Relaxed surfaces of AgTcO4 (I41/amd)

Miller indices refer to the conventional cell with roughly a = 7.4 Å, c = 6.7 Å. A slab's termination, or an adsorbate's site, needn't be the most stable one. Unless it was free, the lattice is the bulk crystal's, which may come from another functional.

A (112) slab (8 Ag, 32 O and 8 Tc atoms), relaxed in r2SCAN+rVV10 with the first 16 atoms held:
48
Lattice="6.1604 0 0 0 10.0839 0 0 0 26.028" pbc="T T F"
O 2.295 4.769 11.505
O 5.375 5.315 11.505
O 1.713 0.273 11.626
O 4.794 9.811 11.626
O 0.097 2.248 12.761
O 3.177 7.836 12.761
Tc 1.481 1.26 13.014
Ag 4.561 3.781 13.014
Ag 1.481 6.302 13.014
Tc 4.561 8.823 13.014
O 2.865 2.248 13.267
O 5.945 7.836 13.267
O 1.249 0.273 14.402
O 4.329 9.811 14.402
O 0.667 4.769 14.523
O 3.747 5.315 14.523
O 2.09 9.298 6.524
O 1.253 1.844 6.927
Tc 1.723 0.354 7.702
Ag 0.225 3.473 7.809
O 3.108 0.558 8.719
O 2.554 4.605 8.722
O 5.545 5.191 8.689
O 0.4 9.858 8.658
Ag 5.318 1.168 9.895
O 4.219 7.332 9.922
O 1.232 2.59 10.059
Tc 5.532 6.241 10.063
Tc 2.539 3.714 10.168
O 0.842 7.114 10.152
Ag 2.471 8.705 10.29
O 4.054 2.906 10.38
O 1.989 7.178 15.648
Ag 3.571 1.379 15.738
O 5.2 2.97 15.876
Tc 3.503 6.37 15.86
Tc 0.51 3.843 15.965
O 4.81 7.494 15.969
O 1.823 2.752 16.106
Ag 0.724 8.916 16.133
O 0.497 4.893 17.339
O 3.489 5.479 17.306
O 2.935 9.526 17.309
O 5.642 0.226 17.37
Ag 5.818 6.611 18.219
Tc 4.319 9.73 18.326
O 4.79 8.24 19.101
O 3.952 0.786 19.504
